Relaxed structures: P42/mnm RuO2(100) on R-3m KNdS2(10-14)

8 cells of RuO2(100) on 3 of KNdS2(10-14), with [010] along [20-2-1]; the film is strained by +0.6% and −2.2% in the plane and +1.4% along its normal. The learned potential PET-MAD placed the film on the substrate, for up to three pairs of terminations. DFT then relaxed up to 6 Å on each side of the interface, with the rest of the substrate held and the rest of the film rigid, and the same atoms of each slab alone.

The interface (18 K, 18 Nd, 96 O, 48 Ru and 36 S atoms), relaxed in r2SCAN+rVV10:
216
Lattice="0 8.7373 0 -12.5163 0 0 0 0 44.8" pbc="T T F"
S -12.514 1.05 7.026
S -8.342 1.05 7.026
S -4.17 1.05 7.026
K -10.427 7.376 7.084
K -6.254 7.376 7.084
K -2.082 7.376 7.084
Nd -10.431 2.894 7.284
Nd -6.259 2.894 7.284
Nd -2.087 2.894 7.284
S -8.344 4.919 7.324
S -4.171 4.919 7.324
S 0.001 4.919 7.324
S -10.431 3.065 10.095
S -6.259 3.065 10.095
S -2.087 3.065 10.095
K -8.345 0.676 10.209
K -4.173 0.676 10.209
K -0.001 0.676 10.209
Nd -8.346 5.086 10.195
Nd -4.174 5.086 10.195
Nd -0.002 5.086 10.195
S -10.434 7.044 10.353
S -6.262 7.044 10.353
S -2.09 7.044 10.353
S -8.344 5.183 13.129
S -4.172 5.183 13.129
S 0 5.183 13.129
K -10.43 2.761 13.286
K -6.258 2.761 13.286
K -2.086 2.761 13.286
Nd -10.43 7.129 13.286
Nd -6.258 7.129 13.286
Nd -2.086 7.129 13.286
S -8.344 0.339 13.443
S -4.172 0.339 13.443
S 0 0.339 13.443
S -10.43 7.175 16.143
S -6.258 7.175 16.143
S -2.086 7.175 16.143
Nd -8.344 0.384 16.3
Nd -4.172 0.384 16.3
Nd 0 0.384 16.3
K -8.344 4.753 16.3
K -4.172 4.753 16.3
K 0 4.753 16.3
S -10.43 2.331 16.457
S -6.258 2.331 16.457
S -2.086 2.331 16.457
S -12.513 0.448 19.146
S -8.33 0.452 19.163
S -4.181 0.452 19.162
Nd -10.412 2.402 19.34
Nd -6.255 2.445 19.327
Nd -2.096 2.401 19.338
K -10.426 6.777 19.39
K -6.255 6.779 19.365
K -2.082 6.778 19.388
S -12.513 4.356 19.506
S -8.356 4.393 19.696
S -4.151 4.393 19.686
S -10.43 2.288 22.145
S -6.248 2.318 22.076
S -2.075 2.288 22.142
K -12.51 8.67 22.25
Nd -12.51 4.232 22.378
K -8.284 8.716 22.363
K -4.218 8.715 22.358
Nd -8.313 4.226 22.632
Nd -4.185 4.229 22.619
S -10.542 6.143 23.056
S -1.965 6.143 23.054
S -6.246 6.214 23.267
O -0.005 3.518 24.564
O -9.306 3.565 24.601
O -3.22 3.563 24.597
O -6.27 3.53 24.669
O -9.231 8.138 24.689
O -3.293 8.136 24.687
O -0.003 8.101 24.663
O -6.264 8.594 24.693
Ru -10.874 7.232 25.274
Ru -1.649 7.232 25.274
Ru -7.628 7.353 25.378
Ru -4.898 7.352 25.373
Ru -10.933 2.829 25.482
Ru -1.593 2.828 25.48
Ru -7.804 2.841 25.608
Ru -4.726 2.841 25.601
O -0.004 6.239 26.048
O -9.331 6.289 26.123
O -3.193 6.286 26.121
O -9.405 1.892 26.319
O -3.123 1.894 26.317
O -0.005 1.921 26.277
O -6.262 6.297 26.297
O -6.263 1.94 26.431
O -10.945 4.145 26.81
O -1.58 4.145 26.809
O -10.955 8.424 26.847
O -1.571 8.425 26.846
O -7.823 4.15 26.906
O -4.703 4.15 26.902
O -7.816 8.448 26.937
O -4.709 8.448 26.934
Ru -0.005 5.045 27.605
Ru -9.394 5.058 27.643
Ru -3.132 5.057 27.641
Ru -9.408 0.561 27.715
Ru -3.119 0.562 27.713
Ru -0.005 0.571 27.662
Ru -6.262 5.022 27.74
Ru -6.262 0.582 27.773
O -10.967 1.475 28.541
O -1.559 1.475 28.541
O -10.967 5.931 28.473
O -7.841 5.908 28.549
O -4.683 5.908 28.548
O -1.559 5.931 28.472
O -7.846 1.47 28.59
O -4.679 1.47 28.589
O -9.407 3.719 29.081
O -6.262 3.696 29.117
O -3.118 3.719 29.08
O -0.005 3.72 29.064
O -9.4 8.044 29.147
O -3.126 8.045 29.145
O -0.005 8.054 29.119
O -6.262 8.043 29.17
Ru -10.96 2.832 29.934
Ru -1.565 2.832 29.933
Ru -7.836 2.83 29.956
Ru -4.689 2.83 29.956
Ru -10.962 7.186 29.971
Ru -7.832 7.186 29.992
Ru -4.693 7.186 29.992
Ru -1.564 7.186 29.971
O -9.391 1.955 30.82
O -6.262 1.955 30.82
O -3.133 1.955 30.82
O -0.004 1.955 30.82
O -9.391 6.324 30.82
O -6.262 6.324 30.82
O -3.133 6.324 30.82
O -0.004 6.324 30.82
O -10.957 4.139 31.36
O -7.828 4.139 31.36
O -4.698 4.139 31.36
O -1.569 4.139 31.36
O -10.957 8.508 31.36
O -7.828 8.508 31.36
O -4.698 8.508 31.36
O -1.569 8.508 31.36
Ru -9.392 0.635 32.222
Ru -6.263 0.635 32.222
Ru -3.134 0.635 32.222
Ru -0.005 0.635 32.222
Ru -9.392 5.004 32.222
Ru -6.263 5.004 32.222
Ru -3.134 5.004 32.222
Ru -0.005 5.004 32.222
O -10.956 1.498 33.074
O -7.827 1.498 33.074
O -4.698 1.498 33.074
O -1.569 1.498 33.074
O -10.956 5.867 33.074
O -7.827 5.867 33.074
O -4.698 5.867 33.074
O -1.569 5.867 33.074
O -9.391 3.682 33.637
O -6.262 3.682 33.637
O -3.133 3.682 33.637
O -0.004 3.682 33.637
O -9.391 8.05 33.637
O -6.262 8.05 33.637
O -3.133 8.05 33.637
O -0.004 8.05 33.637
Ru -10.957 2.812 34.496
Ru -7.827 2.812 34.496
Ru -4.698 2.812 34.496
Ru -1.569 2.812 34.496
Ru -10.957 7.181 34.496
Ru -7.827 7.181 34.496
Ru -4.698 7.181 34.496
Ru -1.569 7.181 34.496
O -9.392 1.944 35.348
O -6.263 1.944 35.348
O -3.134 1.944 35.348
O -0.005 1.944 35.348
O -9.392 6.312 35.348
O -6.263 6.312 35.348
O -3.134 6.312 35.348
O -0.005 6.312 35.348
O -10.955 4.109 35.927
O -7.826 4.109 35.927
O -4.697 4.109 35.927
O -1.568 4.109 35.927
O -10.955 8.478 35.927
O -7.826 8.478 35.927
O -4.697 8.478 35.927
O -1.568 8.478 35.927
Ru -9.393 0.71 36.767
Ru -6.264 0.71 36.767
Ru -3.135 0.71 36.767
Ru -0.006 0.71 36.767
Ru -9.393 5.079 36.767
Ru -6.264 5.079 36.767
Ru -3.135 5.079 36.767
Ru -0.006 5.079 36.767
O -10.957 1.295 37.675
O -7.828 1.295 37.675
O -4.699 1.295 37.675
O -1.57 1.295 37.675
O -10.957 5.664 37.675
O -7.828 5.664 37.675
O -4.699 5.664 37.675
O -1.57 5.664 37.675

The strained slab of P42/mnm RuO2(100) alone (96 O and 48 Ru atoms), relaxed in r2SCAN+rVV10:
144
Lattice="0 8.7373 0 -12.5163 0 0 0 0 26.88" pbc="T T F"
O -9.389 3.461 6.834
O -6.26 3.462 6.834
O -3.131 3.461 6.834
O -0.002 3.461 6.834
O -9.389 7.83 6.834
O -6.26 7.83 6.834
O -3.131 7.83 6.834
O -0.002 7.83 6.834
Ru -10.954 2.914 7.768
Ru -7.824 2.914 7.768
Ru -4.695 2.914 7.768
Ru -1.566 2.914 7.768
Ru -10.954 7.283 7.768
Ru -7.824 7.283 7.768
Ru -4.695 7.283 7.768
Ru -1.566 7.283 7.768
O -9.389 1.944 8.611
O -6.26 1.944 8.611
O -3.131 1.944 8.611
O -0.002 1.944 8.611
O -9.389 6.312 8.611
O -6.26 6.312 8.611
O -3.131 6.312 8.611
O -0.002 6.312 8.611
O -10.953 4.153 9.187
O -7.824 4.153 9.187
O -4.695 4.153 9.187
O -1.566 4.153 9.187
O -10.954 8.522 9.187
O -7.824 8.522 9.187
O -4.695 8.522 9.187
O -1.566 8.522 9.187
Ru -9.389 0.649 10.037
Ru -6.26 0.649 10.037
Ru -3.131 0.649 10.037
Ru -0.002 0.649 10.037
Ru -9.389 5.018 10.037
Ru -6.26 5.018 10.037
Ru -3.131 5.018 10.037
Ru -0.002 5.018 10.037
O -10.953 1.529 10.892
O -7.824 1.529 10.892
O -4.695 1.529 10.892
O -1.566 1.529 10.892
O -10.953 5.898 10.892
O -7.824 5.898 10.892
O -4.695 5.898 10.892
O -1.566 5.898 10.892
O -9.389 3.718 11.457
O -6.26 3.718 11.457
O -3.131 3.718 11.457
O -0.002 3.718 11.457
O -9.389 8.087 11.457
O -6.26 8.087 11.457
O -3.131 8.087 11.457
O -0.002 8.087 11.457
Ru -10.953 2.853 12.312
Ru -7.824 2.853 12.312
Ru -4.695 2.853 12.312
Ru -1.566 2.853 12.312
Ru -10.953 7.222 12.312
Ru -7.824 7.222 12.312
Ru -4.695 7.222 12.312
Ru -1.566 7.222 12.312
O -9.389 1.983 13.167
O -6.26 1.983 13.167
O -3.131 1.983 13.167
O -0.002 1.983 13.167
O -9.389 6.351 13.167
O -6.26 6.351 13.167
O -3.131 6.351 13.167
O -0.002 6.351 13.167
O -10.954 4.167 13.707
O -7.825 4.167 13.707
O -4.696 4.167 13.707
O -1.567 4.167 13.707
O -10.954 8.536 13.707
O -7.825 8.536 13.707
O -4.696 8.536 13.707
O -1.567 8.536 13.707
Ru -9.389 0.663 14.569
Ru -6.26 0.663 14.569
Ru -3.131 0.663 14.569
Ru -0.002 0.663 14.569
Ru -9.389 5.032 14.569
Ru -6.26 5.032 14.569
Ru -3.131 5.032 14.569
Ru -0.002 5.032 14.569
O -10.953 1.526 15.421
O -7.824 1.526 15.421
O -4.695 1.526 15.421
O -1.566 1.526 15.421
O -10.953 5.895 15.421
O -7.824 5.895 15.421
O -4.695 5.895 15.421
O -1.566 5.895 15.421
O -9.389 3.709 15.985
O -6.26 3.709 15.985
O -3.131 3.709 15.985
O -0.001 3.709 15.985
O -9.389 8.078 15.985
O -6.26 8.078 15.985
O -3.131 8.078 15.985
O -0.001 8.078 15.985
Ru -10.954 2.84 16.843
Ru -7.825 2.84 16.843
Ru -4.696 2.84 16.843
Ru -1.566 2.84 16.843
Ru -10.954 7.208 16.843
Ru -7.825 7.208 16.843
Ru -4.696 7.208 16.843
Ru -1.566 7.208 16.843
O -9.389 1.972 17.695
O -6.26 1.972 17.695
O -3.131 1.972 17.695
O -0.002 1.972 17.695
O -9.389 6.34 17.695
O -6.26 6.34 17.695
O -3.131 6.34 17.695
O -0.002 6.34 17.695
O -10.952 4.137 18.275
O -7.823 4.137 18.275
O -4.694 4.137 18.275
O -1.565 4.137 18.275
O -10.952 8.506 18.275
O -7.823 8.506 18.275
O -4.694 8.506 18.275
O -1.565 8.506 18.275
Ru -9.39 0.738 19.115
Ru -6.261 0.738 19.115
Ru -3.132 0.738 19.115
Ru -0.003 0.738 19.115
Ru -9.39 5.106 19.115
Ru -6.261 5.106 19.115
Ru -3.132 5.106 19.115
Ru -0.003 5.106 19.115
O -10.955 1.323 20.022
O -7.826 1.323 20.022
O -4.697 1.323 20.022
O -1.567 1.323 20.022
O -10.955 5.692 20.022
O -7.826 5.692 20.022
O -4.697 5.692 20.022
O -1.567 5.692 20.022
